Relaxed structures from a DFT study of the gas-phase reaction Hf(CH3)2Cp2 + C6H5OH → Hf(OC6H5)(CH3)Cp2 + CH4; second reactant: a molecular model of a phenolic hydroxyl, surface modeled: an oxidised carbon mask, or a resist

They can include metastable forms and fragments. Learned potentials proposed many of the starting structures.

A free molecule (17 C, 18 H, 1 Hf and 1 O atoms, singlet), relaxed in ωB97X-D3(BJ):
37
pbc="F F F"
Hf -0.702 0.65 -0.509
C -1.906 1.077 1.357
H -2.95 1.382 1.163
H -1.432 1.893 1.93
H -1.948 0.194 2.018
C -1.775 2.473 -1.89
H -2.822 2.373 -2.176
C -0.655 2.011 -2.629
H -0.689 1.496 -3.588
C 0.516 2.342 -1.903
H 1.539 2.097 -2.187
C 0.121 3.015 -0.719
H 0.789 3.362 0.069
C -1.291 3.102 -0.715
H -1.902 3.556 0.063
C -1.255 -1.767 -0.065
H -1.093 -2.137 0.947
C -2.444 -1.168 -0.561
H -3.365 -1.016 0
C -2.213 -0.783 -1.901
H -2.931 -0.299 -2.562
C -0.876 -1.143 -2.236
H -0.392 -0.994 -3.2
C -0.298 -1.767 -1.104
H 0.725 -2.134 -1.024
O 1.055 0.409 0.393
C 1.736 -0.523 1.082
C 2.891 -1.103 0.534
H 3.225 -0.774 -0.454
C 3.592 -2.076 1.246
H 4.489 -2.522 0.806
C 3.159 -2.483 2.51
H 3.711 -3.246 3.065
C 2.013 -1.901 3.059
H 1.666 -2.207 4.05
C 1.303 -0.928 2.355
H 0.409 -0.462 2.777
